Relaxed point defects in K2Mg2PAs (P4mm)

Each is one defect in a periodic cell, named by the atoms that it adds and removes. Nearby atoms may have rearranged, and its site needn't be the most stable one. Unless it was free, the lattice is the bulk crystal's, which may come from another functional.

K in place of one P atom (As8K17Mg16P7, charge +2), relaxed in r2SCAN:
48
Lattice="0 8.9937 -7.6668 8.9937 0 -7.6668 -8.9937 0 -7.6668" pbc="T T T"
K 0.036 4.563 -18.207
K -4.459 8.992 -18.189
As -2.217 6.761 -16.853
As 2.271 6.746 -16.781
Mg 0.006 2.331 -15.557
Mg -6.713 8.991 -15.484
Mg -2.251 4.513 -15.405
Mg 2.253 4.478 -15.369
Mg 4.518 6.72 -15.357
Mg -4.493 6.761 -15.409
Mg 0.01 6.7 -15.299
Mg -2.27 8.99 -15.325
P -0.014 4.406 -13.985
P -4.5 4.532 -14.024
P 4.494 4.463 -14.025
P -4.547 8.992 -14.006
K -0.695 0.003 -12.827
K 2.243 6.726 -12.651
K -2.256 6.77 -12.658
K 2.42 2.386 -12.639
K -6.564 6.595 -12.628
K -2.531 2.647 -12.52
K 6.472 6.356 -12.53
K 4.385 -0.001 -10.585
K 0.031 8.993 -10.587
K 0.036 4.428 -10.54
K 4.455 4.469 -10.454
K -4.537 4.521 -10.424
K 0.097 -0.001 -9.927
As 6.736 2.279 -9.276
As -2.258 6.713 -9.258
As 2.265 6.737 -9.258
As -2.221 2.236 -9.172
As -6.728 2.256 -9.241
As 2.268 2.244 -9.13
Mg 6.587 0.003 -8.025
Mg 0.012 6.663 -7.891
Mg -4.491 2.23 -7.73
Mg 4.52 2.278 -7.702
Mg -2.248 4.477 -7.727
Mg 2.257 4.517 -7.715
Mg 2.336 0.002 -7.602
Mg 0.015 2.293 -7.632
P 0.023 0.001 -6.323
P 4.666 0.001 -6.297
P -0.011 4.588 -6.32
K -2.249 2.216 -4.997
K 2.253 2.276 -4.981

K in place of one P atom (As8K17Mg16P7, charge +4), relaxed in r2SCAN:
48
Lattice="0 8.9937 -7.6668 8.9937 0 -7.6668 -8.9937 0 -7.6668" pbc="T T T"
K 0.025 4.668 -18.264
K 4.284 8.99 -18.305
K 0.036 8.991 -17.743
As -2.239 6.746 -16.806
As 2.259 6.746 -16.781
Mg 6.297 8.992 -15.82
Mg 0 2.63 -15.717
Mg -2.287 4.536 -15.322
Mg 2.283 4.52 -15.314
Mg -4.462 6.721 -15.328
Mg 0.005 6.726 -15.301
Mg 4.479 6.696 -15.304
Mg -2.25 8.991 -15.314
P -0.012 4.395 -13.952
P -4.504 4.518 -13.953
P 4.492 4.476 -13.962
P -4.568 8.992 -13.966
P 0.015 8.992 -13.97
K -0.481 0.018 -13.451
K 2.46 2.45 -12.582
K -6.541 6.546 -12.581
K -2.224 6.784 -12.608
K 2.227 6.759 -12.602
K -2.536 2.588 -12.482
K 6.465 6.409 -12.492
K -4.35 0.001 -10.576
K 0.019 4.328 -10.594
K 0.012 8.991 -10.593
K -4.526 4.52 -10.419
K 4.472 4.476 -10.409
As -6.744 2.245 -9.178
As 6.742 2.264 -9.201
As -2.252 6.727 -9.196
As 2.248 6.748 -9.179
As -2.236 2.241 -9.138
As 2.263 2.247 -9.117
Mg -6.405 0 -7.993
Mg -0.002 6.365 -8.043
Mg -4.462 2.27 -7.666
Mg -2.283 4.455 -7.661
Mg 2.293 0 -7.621
Mg 0.007 2.264 -7.635
Mg 4.479 2.298 -7.633
Mg 2.282 4.471 -7.644
P 4.648 0.001 -6.276
P -0.009 4.592 -6.284
K -2.228 2.213 -4.943
K 2.223 2.23 -4.934

K in place of one P atom (As8K17Mg16P7, charge -2, atomic moments summing to 0.9 μB), relaxed in r2SCAN:
48
Lattice="0 8.9937 -7.6668 8.9937 0 -7.6668 -8.9937 0 -7.6668" pbc="T T T"
K -0.041 4.577 -18.238
K -4.422 8.941 -18.227
K 4.487 8.967 -18.193
K -0.095 8.86 -17.579
As 2.23 6.713 -16.819
As -2.275 6.708 -16.739
Mg -0.037 2.176 -15.46
Mg -2.26 4.423 -15.405
Mg 2.221 4.438 -15.43
Mg -4.563 6.738 -15.4
Mg 4.527 6.777 -15.43
Mg -6.823 8.966 -15.399
Mg -0.018 6.662 -15.264
Mg -2.308 8.969 -15.276
Mg 2.254 8.975 -15.344
P -4.54 4.456 -14.063
P 4.519 4.506 -14.097
P -0.005 4.429 -13.975
P -4.527 8.993 -13.979
P -0.011 8.972 -13.995
K 0.296 0.472 -12.685
K 6.65 6.643 -12.667
K -2.293 6.701 -12.699
K 2.277 6.749 -12.736
K -2.555 2.372 -12.606
K 2.617 2.564 -12.57
K -6.632 6.487 -12.606
K -4.502 4.5 -10.451
K -0.013 4.492 -10.522
K 4.557 4.569 -10.542
K -0.014 8.966 -10.524
As -6.722 2.263 -9.36
As 6.672 2.308 -9.396
As 2.304 6.684 -9.374
As -2.254 6.74 -9.274
As -2.26 2.222 -9.176
As 2.205 2.202 -9.245
Mg -4.534 2.212 -7.775
Mg 4.494 2.218 -7.825
Mg -2.209 4.521 -7.772
Mg 2.217 4.499 -7.819
Mg 6.866 0.08 -7.651
Mg -0.011 2.247 -7.685
Mg 0.074 6.879 -7.628
P 4.457 0.016 -6.381
P 0.015 4.451 -6.383
K 2.236 2.243 -5.063
K -2.231 2.27 -5.074

K in place of one P atom (As8K17Mg16P7, charge -4), relaxed in r2SCAN:
48
Lattice="0 8.9937 -7.6668 8.9937 0 -7.6668 -8.9937 0 -7.6668" pbc="T T T"
K 0.003 8.967 -20.346
K -0.011 4.561 -18.22
K -4.43 8.982 -18.221
As -2.247 6.75 -16.805
As 2.241 6.757 -16.82
Mg 2.222 4.456 -15.46
Mg 4.543 6.773 -15.458
Mg -2.217 4.456 -15.446
Mg -4.543 6.777 -15.444
Mg 0.013 2.086 -15.283
Mg 0.002 6.719 -15.304
Mg 2.281 8.992 -15.298
Mg 6.913 8.979 -15.295
P -4.496 4.498 -14.097
P 4.495 4.498 -14.087
P 0.009 4.538 -14.025
P 4.465 8.984 -14.018
K -2.262 6.729 -12.765
K 2.259 6.733 -12.749
K -2.45 2.457 -12.609
K 2.451 2.467 -12.614
K -6.537 6.536 -12.611
K 6.527 6.532 -12.615
K 4.436 0.013 -10.555
K 0.012 4.422 -10.556
K -4.494 4.498 -10.517
K 4.499 4.492 -10.513
K 0 0.009 -9.87
As -6.675 2.318 -9.428
As 6.703 2.295 -9.354
As -2.314 6.672 -9.429
As 2.298 6.693 -9.364
As -2.239 2.238 -9.141
As 2.25 2.246 -9.132
Mg -4.544 2.221 -7.787
Mg 4.545 2.217 -7.774
Mg -2.222 4.539 -7.789
Mg 2.22 4.541 -7.778
Mg -6.914 0.014 -7.631
Mg -2.281 0.002 -7.628
Mg -0.001 2.279 -7.626
Mg -0.014 6.904 -7.637
P -4.47 0.008 -6.348
P 0 0 -6.321
P -0.008 4.466 -6.349
K -2.262 2.26 -5.079
K 2.265 2.264 -5.098
K 0.001 0.002 -2.841

K in place of one P atom (As8K17Mg16P7, charge +3, atomic moments summing to 0.4 μB), relaxed in r2SCAN:
48
Lattice="0 8.9937 -7.6668 8.9937 0 -7.6668 -8.9937 0 -7.6668" pbc="T T T"
K 4.34 8.988 -18.283
K 0.044 4.604 -18.228
K -4.423 8.991 -18.203
K 0.096 8.986 -17.656
As 2.277 6.744 -16.776
As -2.218 6.753 -16.841
Mg 6.452 8.991 -15.775
Mg 0.014 2.457 -15.63
Mg -6.595 8.991 -15.544
Mg -2.261 4.525 -15.374
Mg -4.477 6.749 -15.385
Mg 2.27 4.49 -15.349
Mg 0.014 6.707 -15.302
Mg 4.51 6.703 -15.331
Mg -2.255 8.989 -15.33
P -0.012 4.392 -13.97
P -4.502 4.535 -14.004
P 4.497 4.457 -14.004
P -4.547 8.992 -13.997
P 0.027 8.991 -13.987
K -0.783 0.057 -12.974
K 2.434 2.398 -12.624
K -6.566 6.593 -12.623
K 2.24 6.733 -12.632
K -2.243 6.785 -12.643
K -2.558 2.679 -12.48
K 6.466 6.336 -12.503
K 0.041 4.393 -10.552
K 0.034 8.99 -10.599
K -4.541 4.528 -10.416
K 4.458 4.468 -10.432
As -6.73 2.246 -9.22
As -2.219 2.235 -9.17
As 6.748 2.273 -9.246
As -2.246 6.714 -9.235
As 2.261 6.745 -9.23
As 2.277 2.243 -9.123
Mg 0.016 6.541 -7.951
Mg -4.473 2.24 -7.714
Mg 4.509 2.29 -7.671
Mg -2.256 4.462 -7.705
Mg 2.269 4.5 -7.692
Mg 2.329 -0.001 -7.607
Mg 0.018 2.279 -7.639
P 4.683 0.002 -6.283
P -0.008 4.588 -6.308
K -2.237 2.205 -4.982
K 2.239 2.26 -4.964

K in place of one P atom (As8K17Mg16P7, charge +1, atomic moments summing to 0.4 μB), loosely relaxed in r2SCAN:
48
Lattice="0 8.9937 -7.6668 8.9937 0 -7.6668 -8.9937 0 -7.6668" pbc="T T T"
K 0.041 4.539 -18.199
K -4.49 8.99 -18.173
K 0.154 8.973 -17.623
As -2.207 6.775 -16.883
As 2.29 6.734 -16.765
Mg -0.11 2.262 -15.503
Mg -2.258 4.518 -15.456
Mg 2.232 4.456 -15.367
Mg 4.547 6.745 -15.357
Mg -4.491 6.768 -15.427
Mg -6.767 8.941 -15.352
Mg 0.013 6.7 -15.304
Mg -2.248 8.99 -15.35
P -0.034 4.435 -13.991
P -4.496 4.536 -14.045
P 4.497 4.455 -14.047
P -4.483 8.983 -14.014
P 0.033 8.99 -13.995
K -0.814 0.019 -12.735
K 2.386 2.324 -12.665
K 2.25 6.72 -12.677
K -2.258 6.764 -12.658
K -2.513 2.656 -12.569
K -6.544 6.591 -12.6
K 6.515 6.309 -12.546
K 4.406 0.009 -10.578
K 0.039 4.464 -10.519
K 4.412 4.49 -10.503
K -4.529 4.514 -10.393
As 6.669 2.352 -9.399
As 2.264 6.737 -9.265
As -6.771 2.216 -9.184
As -2.214 2.232 -9.206
As -2.223 6.753 -9.213
As 2.265 2.245 -9.143
Mg 6.673 0.111 -7.982
Mg 0.052 6.72 -7.766
Mg -4.495 2.207 -7.741
Mg 4.527 2.289 -7.746
Mg -2.226 4.479 -7.745
Mg 2.252 4.52 -7.724
Mg 2.348 0.005 -7.598
Mg 0.021 2.277 -7.649
P 4.653 0.023 -6.298
P -0.002 4.526 -6.322
K -2.25 2.213 -5.038
K 2.264 2.28 -4.979
K 0.033 0.002 -2.893

K in place of one P atom (As8K17Mg16P7, charge -1, atomic moments summing to 0.4 μB), relaxed in r2SCAN:
48
Lattice="0 8.9937 -7.6668 8.9937 0 -7.6668 -8.9937 0 -7.6668" pbc="T T T"
K -0.057 4.598 -18.257
K -4.405 8.929 -18.244
K 4.489 8.954 -18.179
K -0.124 8.828 -17.69
As 2.224 6.702 -16.815
As -2.279 6.705 -16.72
Mg -0.137 2.218 -15.592
Mg -6.773 8.871 -15.528
Mg -2.293 4.413 -15.396
Mg 2.225 4.443 -15.414
Mg -4.569 6.706 -15.388
Mg 4.521 6.793 -15.402
Mg 2.223 8.968 -15.356
Mg -0.025 6.643 -15.263
Mg -2.325 8.962 -15.273
P 4.531 4.519 -14.101
P -0.004 4.348 -13.979
P -4.553 4.444 -14.042
P -0.035 8.949 -13.987
K 0.497 0.683 -12.782
K -2.305 6.685 -12.663
K 6.673 6.67 -12.689
K 2.273 6.756 -12.737
K -2.564 2.354 -12.591
K -6.644 6.481 -12.591
K 2.734 2.642 -12.497
K 4.594 4.612 -10.56
K -0.023 4.49 -10.51
K -0.029 8.953 -10.534
K -4.488 4.513 -10.402
As 6.617 2.323 -9.434
As 2.316 6.64 -9.404
As -6.747 2.235 -9.279
As 2.181 2.181 -9.266
As -2.27 2.215 -9.174
As -2.196 6.798 -9.153
Mg -4.524 2.217 -7.762
Mg 4.458 2.219 -7.824
Mg 2.218 4.468 -7.817
Mg -0.017 2.22 -7.698
Mg -2.193 4.517 -7.745
Mg 6.824 0.146 -7.63
Mg 0.137 6.848 -7.608
P 4.426 0.031 -6.374
P 0.03 4.432 -6.379
P -4.598 -0.001 -6.312
K -2.22 2.267 -5.075
K 2.226 2.232 -5.02

K in place of one P atom (As8K17Mg16P7, charge -3, atomic moments summing to 0.5 μB), relaxed in r2SCAN:
48
Lattice="0 8.9937 -7.6668 8.9937 0 -7.6668 -8.9937 0 -7.6668" pbc="T T T"
K 0.01 8.947 -20.321
K -0.011 4.522 -18.217
K -4.463 8.985 -18.219
As 2.238 6.76 -16.859
As -2.245 6.754 -16.836
Mg -2.216 4.459 -15.452
Mg 2.217 4.464 -15.468
Mg 4.533 6.776 -15.467
Mg -4.537 6.778 -15.449
Mg 0.018 2.122 -15.274
Mg 0.001 6.721 -15.315
Mg 6.872 8.974 -15.285
P -4.494 4.499 -14.094
P 4.492 4.501 -14.11
P 0.007 4.543 -14.024
P 4.462 8.985 -14.015
K -2.258 6.731 -12.757
K 2.255 6.736 -12.739
K -2.449 2.465 -12.626
K 2.463 2.485 -12.614
K -6.522 6.521 -12.631
K 6.511 6.518 -12.619
K 4.47 0.014 -10.554
K 0.01 4.453 -10.556
K -4.495 4.493 -10.496
K 4.496 4.496 -10.505
K -0.003 0.016 -9.857
As -6.695 2.296 -9.396
As -2.297 6.691 -9.401
As 6.716 2.279 -9.334
As 2.279 6.714 -9.338
As -2.242 2.239 -9.173
As 2.248 2.246 -9.158
Mg -4.537 2.219 -7.79
Mg 4.541 2.217 -7.778
Mg -2.221 4.533 -7.794
Mg 2.219 4.538 -7.781
Mg -6.87 0.017 -7.618
Mg -2.28 0.002 -7.637
Mg 2.28 0 -7.642
Mg -0.001 2.28 -7.637
Mg -0.02 6.865 -7.626
P -4.463 0.005 -6.343
P 0.001 0.001 -6.332
P -0.007 4.462 -6.345
K -2.259 2.259 -5.071
K 2.264 2.262 -5.09
K 0 0.002 -2.824

K in place of one As atom (As7K17Mg16P8, charge +2), relaxed in r2SCAN:
48
Lattice="0 8.9937 -7.6668 8.9937 0 -7.6668 -8.9937 0 -7.6668" pbc="T T T"
K -0.276 8.658 -18.3
K 4.679 8.835 -18.197
K -0.01 4.482 -18.139
K -4.492 8.97 -18.144
As -2.259 6.718 -16.794
As 2.237 6.893 -16.839
Mg -0.036 2.244 -15.414
Mg 2.256 4.552 -15.437
Mg -6.743 8.938 -15.433
Mg -2.223 8.979 -15.36
Mg -2.258 4.482 -15.328
Mg -4.501 6.718 -15.348
Mg -0.002 6.747 -15.336
Mg 4.5 6.77 -15.343
Mg 2.255 8.958 -15.12
P 0.026 0.012 -13.996
P 0.022 4.487 -14.014
P 4.503 4.485 -14.036
P -4.481 4.507 -13.89
P -0.017 8.964 -13.874
P 4.517 8.976 -13.876
K 2.317 2.251 -13.177
K 6.701 6.706 -12.676
K -2.285 6.77 -12.705
K -2.2 2.247 -12.62
K 2.273 6.663 -12.602
K -6.724 6.819 -12.605
K -0.266 4.822 -10.636
K -4.484 4.523 -10.482
K 4.66 4.633 -10.51
K 1.724 2.206 -10.203
As -6.728 2.248 -9.174
As -2.045 2.247 -9.187
As 6.641 2.244 -9.153
As 2.235 6.601 -9.169
As -2.253 6.765 -9.131
Mg -4.415 2.249 -7.792
Mg 6.737 0.006 -7.653
Mg -2.221 4.51 -7.685
Mg -0.003 6.74 -7.658
Mg 4.493 2.244 -7.522
Mg 2.249 4.522 -7.467
Mg -0.083 2.25 -7.36
P -4.488 0.006 -6.382
P -0.019 4.524 -6.195
K 2.279 2.249 -4.855
K -2.367 2.251 -4.908
K -0.012 0.005 -2.809

K in place of one As atom (As7K17Mg16P8, charge +4), relaxed in r2SCAN:
48
Lattice="0 8.9937 -7.6668 8.9937 0 -7.6668 -8.9937 0 -7.6668" pbc="T T T"
K -0.283 8.675 -18.342
K 0.002 4.475 -18.181
K 4.705 8.798 -18.249
K -4.506 8.99 -18.189
As 2.237 6.906 -16.867
As -2.257 6.724 -16.845
Mg -0.016 2.244 -15.419
Mg -2.229 4.511 -15.386
Mg 2.253 4.525 -15.435
Mg -0.031 6.719 -15.394
Mg 4.523 6.731 -15.41
Mg -4.474 6.754 -15.402
Mg -6.745 8.964 -15.431
Mg -2.257 8.955 -15.412
Mg 6.768 8.971 -15.391
Mg 2.249 8.667 -14.977
P 4.503 4.493 -14.055
P 0.01 0.003 -14.031
P 0.013 4.488 -14.038
P -4.507 4.485 -13.95
P 0.001 8.985 -13.931
K 2.283 2.25 -13.042
K 6.713 6.713 -12.722
K -2.277 6.769 -12.711
K -2.08 2.252 -12.569
K 2.261 6.543 -12.55
K -6.726 6.937 -12.556
K -0.268 4.801 -10.668
K 4.694 4.682 -10.566
K -4.508 4.491 -10.528
K 1.844 2.205 -9.657
As -6.735 2.247 -9.191
As -2.045 2.246 -9.205
As 6.616 2.244 -9.188
As 2.236 6.587 -9.196
As -2.254 6.76 -9.191
Mg -4.449 2.248 -7.781
Mg -2.258 4.533 -7.751
Mg -0.032 6.771 -7.729
Mg 4.785 2.245 -7.365
Mg 2.245 4.81 -7.324
Mg -0.371 2.248 -7.233
P -4.493 0.004 -6.389
P 4.493 0.004 -6.275
P -0.001 4.503 -6.261
K -2.489 2.246 -4.857
K 2.261 2.249 -4.844
K 0.009 0.021 -2.852

K in place of one As atom (As7K17Mg16P8, charge -2), loosely relaxed in r2SCAN:
48
Lattice="0 8.9937 -7.6668 8.9937 0 -7.6668 -8.9937 0 -7.6668" pbc="T T T"
P -0.031 8.953 -21.846
K 4.549 8.758 -18.21
K 0.011 4.521 -18.071
K -0.052 8.938 -18.074
K -4.462 8.98 -18.074
As 2.272 6.673 -16.769
As -2.213 6.766 -16.725
Mg -0.108 2.22 -15.487
Mg -6.767 8.87 -15.497
Mg 2.219 4.447 -15.372
Mg 6.64 8.961 -15.351
Mg -2.3 4.478 -15.28
Mg -4.509 6.677 -15.289
Mg 0.053 6.765 -15.311
Mg 4.463 6.707 -15.231
P -0.033 4.447 -14.016
P -4.54 8.948 -14.034
P 4.426 4.418 -13.921
P -4.436 4.551 -13.762
P 4.571 8.864 -13.748
K 2.094 2.066 -13.057
K -2.226 6.78 -12.684
K -2.109 2.167 -12.556
K 2.226 6.731 -12.647
K 6.914 6.93 -12.581
K -6.817 6.9 -12.548
K 4.976 4.918 -10.754
K -0.271 4.549 -10.559
K -4.527 4.468 -10.434
K -0.081 8.907 -10.447
K 2.831 2.928 -10.222
As -6.8 2.184 -9.2
As 6.539 2.267 -9.169
As 2.267 6.513 -9.173
As -2.314 2.268 -9.11
As -2.309 6.685 -9.118
Mg 2.373 0.185 -7.825
Mg 0.177 2.377 -7.808
Mg -2.22 0.044 -7.654
Mg -4.538 2.21 -7.715
Mg -0.034 6.633 -7.682
Mg -2.285 4.46 -7.565
Mg 4.388 2.184 -7.417
Mg 2.176 4.39 -7.38
P 0.036 0.032 -6.31
P -0.141 4.582 -6.06
K -2.257 2.209 -4.987
K 2.173 2.155 -4.885

K in place of one As atom (As7K17Mg16P8, charge -4), relaxed in r2SCAN:
48
Lattice="0 8.9937 -7.6668 8.9937 0 -7.6668 -8.9937 0 -7.6668" pbc="T T T"
K -0.175 8.817 -18.169
K 4.679 8.801 -18.173
K -0.024 4.518 -18.077
K -4.475 8.97 -18.075
As 2.235 6.756 -16.804
As -2.252 6.745 -16.745
Mg -0.038 2.249 -15.455
Mg 2.244 4.526 -15.451
Mg -6.745 8.961 -15.448
Mg -2.29 4.481 -15.261
Mg -4.512 6.707 -15.255
Mg 0.012 6.781 -15.26
Mg 4.471 6.785 -15.276
P -0.002 0.001 -14.046
P 0.016 4.475 -14.037
P 4.492 4.49 -14.04
P 4.551 8.936 -13.808
P -4.395 4.596 -13.704
P -0.104 8.886 -13.705
K 2.236 2.251 -13.219
K -2.172 2.231 -12.598
K -2.24 6.731 -12.585
K 2.26 6.668 -12.6
K 6.745 6.745 -12.617
K -6.763 6.814 -12.606
K -0.168 4.66 -10.502
K 4.673 4.678 -10.505
K 2.291 2.222 -10.352
K -4.47 4.515 -10.384
K -0.024 8.961 -10.385
As -6.747 2.246 -9.204
As -2.235 2.23 -9.135
As 6.721 2.259 -9.142
As -2.249 6.74 -9.065
As 2.263 6.731 -9.137
Mg -4.467 2.243 -7.78
Mg 2.229 0.173 -7.712
Mg 0.184 2.227 -7.729
Mg 4.319 2.268 -7.702
Mg 2.266 4.314 -7.728
Mg -2.212 0.011 -7.589
Mg 6.698 0.022 -7.614
Mg -2.205 4.469 -7.611
Mg 0.023 6.699 -7.613
P -4.521 0.021 -6.357
P -0.056 4.551 -6.146
K 2.238 2.25 -4.934
K -2.315 2.263 -4.939

K in place of one As atom (As7K17Mg16P8, charge +3, atomic moments summing to 0.4 μB), relaxed in r2SCAN:
48
Lattice="0 8.9937 -7.6668 8.9937 0 -7.6668 -8.9937 0 -7.6668" pbc="T T T"
K -0.297 8.638 -18.334
K -0.005 4.477 -18.156
K 4.693 8.824 -18.217
K -4.498 8.974 -18.163
As -2.259 6.716 -16.813
As 2.237 6.91 -16.85
Mg -0.025 2.245 -15.415
Mg 2.257 4.541 -15.437
Mg -4.487 6.732 -15.366
Mg -0.014 6.735 -15.359
Mg 4.512 6.756 -15.369
Mg -6.741 8.95 -15.432
Mg -2.234 8.966 -15.382
Mg -2.244 4.494 -15.348
Mg 6.752 8.989 -15.345
Mg 2.26 8.833 -15.048
P 0.023 0.009 -14.009
P 0.022 4.488 -14.022
P 4.507 4.489 -14.048
P -4.484 4.499 -13.906
P -0.005 8.973 -13.895
P 4.514 8.984 -13.896
K 2.312 2.253 -13.126
K 6.701 6.702 -12.698
K -2.283 6.775 -12.708
K -2.153 2.249 -12.602
K 2.274 6.612 -12.58
K -6.72 6.867 -12.586
K -0.275 4.834 -10.662
K -4.494 4.513 -10.502
K 4.673 4.65 -10.531
K 1.698 2.189 -10.037
As -6.728 2.248 -9.184
As -2.027 2.246 -9.195
As 6.629 2.245 -9.163
As 2.237 6.587 -9.179
As -2.252 6.768 -9.155
Mg -4.426 2.249 -7.789
Mg -2.233 4.523 -7.715
Mg -0.013 6.754 -7.688
Mg 4.614 2.245 -7.453
Mg 2.255 4.644 -7.397
Mg -0.214 2.25 -7.285
P -4.487 0.006 -6.386
P -0.008 4.518 -6.219
K -2.425 2.251 -4.881
K 2.277 2.25 -4.844
K -0.003 0.015 -2.828

K in place of one As atom (As7K17Mg16P8, charge +1, atomic moments summing to 0.5 μB), relaxed in r2SCAN:
48
Lattice="0 8.9937 -7.6668 8.9937 0 -7.6668 -8.9937 0 -7.6668" pbc="T T T"
K -0.2 8.566 -18.331
K 4.634 8.921 -18.182
K -0.001 4.455 -18.12
K -4.471 8.945 -18.128
As -2.24 6.688 -16.807
As 2.23 6.849 -16.815
Mg 0.01 2.241 -15.37
Mg 2.272 4.527 -15.417
Mg -4.497 6.683 -15.38
Mg 4.495 6.784 -15.358
Mg -6.73 8.931 -15.438
Mg -2.181 8.971 -15.383
Mg -2.235 4.461 -15.313
Mg 0.01 6.725 -15.306
P 4.53 4.491 -14.077
P -4.455 8.974 -14.128
P 0.046 0.009 -13.977
P 0.048 4.473 -13.974
P -4.481 4.491 -13.91
P -0.032 8.934 -13.841
K 2.434 2.215 -13.108
K 6.645 6.692 -12.658
K -2.341 6.809 -12.708
K -2.225 2.238 -12.641
K 2.311 6.677 -12.63
K -6.682 6.835 -12.608
K -0.289 4.965 -10.703
K -4.473 4.542 -10.468
K 4.62 4.51 -10.49
K 1.321 2.367 -10.273
As -6.704 2.238 -9.183
As -1.998 2.255 -9.189
As 2.218 6.578 -9.162
As 6.731 2.243 -9.115
As -2.251 6.791 -9.126
Mg -4.382 2.246 -7.821
Mg -2.192 4.521 -7.684
Mg 6.75 0.023 -7.641
Mg 4.438 2.238 -7.645
Mg -0.004 6.744 -7.624
Mg 2.23 0.031 -7.517
Mg 2.201 4.457 -7.448
Mg -0.025 2.266 -7.286
P 4.505 0 -6.236
P -0.056 4.571 -6.124
K -2.429 2.243 -4.882
K 2.325 2.235 -4.85
K -0.017 0.029 -2.792

K in place of one As atom (As7K17Mg16P8, charge -1, atomic moments summing to 0.5 μB), relaxed in r2SCAN:
48
Lattice="0 8.9937 -7.6668 8.9937 0 -7.6668 -8.9937 0 -7.6668" pbc="T T T"
P -0.024 8.964 -21.81
K 4.55 8.764 -18.2
K 0.016 4.525 -18.073
K -4.462 8.99 -18.074
K -0.009 8.981 -18.031
As 2.273 6.711 -16.767
As -2.214 6.769 -16.723
Mg -0.094 2.219 -15.481
Mg -6.77 8.886 -15.486
Mg 2.216 4.463 -15.373
Mg -2.307 4.46 -15.318
Mg -4.528 6.672 -15.324
Mg 0.04 6.759 -15.305
Mg 6.666 8.947 -15.35
Mg 4.476 6.703 -15.23
P -0.045 4.45 -14.011
P -4.539 8.939 -14.022
P 4.414 4.409 -13.925
P -4.518 4.469 -13.874
P 4.596 8.85 -13.726
K 2.108 2.088 -13.059
K -2.269 6.731 -12.711
K -2.125 2.17 -12.567
K 2.217 6.731 -12.638
K -6.819 6.879 -12.562
K 6.931 6.94 -12.56
K 5.001 4.946 -10.787
K -4.523 4.47 -10.456
K -0.253 4.55 -10.541
K -0.072 8.917 -10.473
K 2.879 2.952 -10.196
As -6.787 2.198 -9.197
As 6.567 2.243 -9.193
As 2.244 6.543 -9.192
As -2.28 2.269 -9.104
As -2.309 6.686 -9.133
Mg 2.387 0.117 -7.721
Mg -4.526 2.209 -7.712
Mg 0.111 2.388 -7.713
Mg -0.048 6.66 -7.68
Mg -2.23 0.032 -7.645
Mg -2.292 4.474 -7.563
Mg 4.439 2.102 -7.455
Mg 2.097 4.437 -7.424
P 0.029 0.027 -6.309
P -0.153 4.601 -6.045
K -2.26 2.203 -4.975
K 2.19 2.171 -4.902

Mg in place of one P atom (As8K16Mg17P7, charge -3), relaxed in r2SCAN:
48
Lattice="0 8.9937 -7.6668 8.9937 0 -7.6668 -8.9937 0 -7.6668" pbc="T T T"
K -0.005 4.554 -18.195
K -4.438 8.986 -18.195
As -2.257 6.736 -16.807
As 2.254 6.74 -16.818
Mg -2.235 4.476 -15.396
Mg 2.236 4.479 -15.404
Mg -4.518 6.758 -15.395
Mg 4.516 6.759 -15.403
Mg 0.004 2.174 -15.296
Mg 0 6.746 -15.342
Mg -2.248 8.992 -15.34
Mg 6.822 8.989 -15.298
P -4.497 4.497 -14.014
P 4.497 4.497 -14.014
P 0.003 4.567 -14.009
P 4.429 8.991 -14.007
Mg -0.001 0.001 -13.471
K -2.249 6.745 -12.713
K 2.24 6.752 -12.708
K -2.347 2.344 -12.579
K 2.352 2.357 -12.579
K -6.651 6.649 -12.581
K 6.64 6.639 -12.579
K 4.442 0.007 -10.529
K 0.007 4.436 -10.529
K -4.496 4.497 -10.517
K 4.498 4.495 -10.521
K 0 -0.001 -10.202
As -6.691 2.301 -9.318
As 6.7 2.295 -9.295
As -2.299 6.692 -9.318
As 2.297 6.696 -9.298
As -2.252 2.251 -9.149
As 2.259 2.256 -9.14
Mg 2.249 0 -7.674
Mg -4.514 2.234 -7.735
Mg 0.002 2.247 -7.674
Mg 4.519 2.235 -7.728
Mg -2.234 4.513 -7.736
Mg 2.236 4.517 -7.73
Mg -6.822 0.005 -7.632
Mg -0.003 6.821 -7.632
P -4.429 0.002 -6.339
P 0.001 0 -6.31
P -0.002 4.427 -6.341
K -2.241 2.241 -5.041
K 2.25 2.251 -5.046
K 0.001 0 -2.76

Mg in place of one As atom (As7K16Mg17P8, charge -3), relaxed in r2SCAN:
48
Lattice="0 8.9937 -7.6668 8.9937 0 -7.6668 -8.9937 0 -7.6668" pbc="T T T"
P -0.008 8.985 -21.683
K -0.078 8.905 -18.214
K 4.568 8.917 -18.21
K -0.003 4.496 -18.102
K -4.492 8.985 -18.101
As -2.248 6.741 -16.806
As 2.244 6.695 -16.812
Mg -0.002 2.244 -15.389
Mg 2.25 4.494 -15.387
Mg -6.747 8.989 -15.388
Mg -2.268 4.482 -15.312
Mg -4.507 6.723 -15.311
Mg 0.01 6.76 -15.311
Mg 4.485 6.765 -15.319
P 0 4.492 -14.004
P 4.504 4.499 -14.016
P -4.498 8.992 -14.005
P 4.551 8.936 -13.857
P -4.43 4.56 -13.825
P -0.067 8.923 -13.825
K 2.247 2.244 -12.894
K -2.198 2.239 -12.618
K -2.249 6.742 -12.614
K 2.255 6.691 -12.619
K 6.744 6.744 -12.616
K -6.752 6.795 -12.619
K -0.072 4.567 -10.546
K 4.579 4.573 -10.548
K -4.486 4.503 -10.427
K -0.01 8.979 -10.426
Mg 2.249 2.244 -9.606
As -6.745 2.245 -9.191
As -2.29 2.24 -9.148
As 6.789 2.25 -9.147
As -2.249 6.742 -9.138
As 2.253 6.786 -9.147
Mg 2.241 0.099 -7.754
Mg 0.104 2.241 -7.753
Mg 4.393 2.251 -7.753
Mg 2.252 4.391 -7.754
Mg 6.721 0.009 -7.654
Mg -4.494 2.246 -7.722
Mg -2.225 4.482 -7.653
Mg 0.011 6.72 -7.653
Mg -2.229 0.007 -7.645
P -0.057 4.551 -6.188
K 2.248 2.246 -5.015
K -2.3 2.251 -4.952
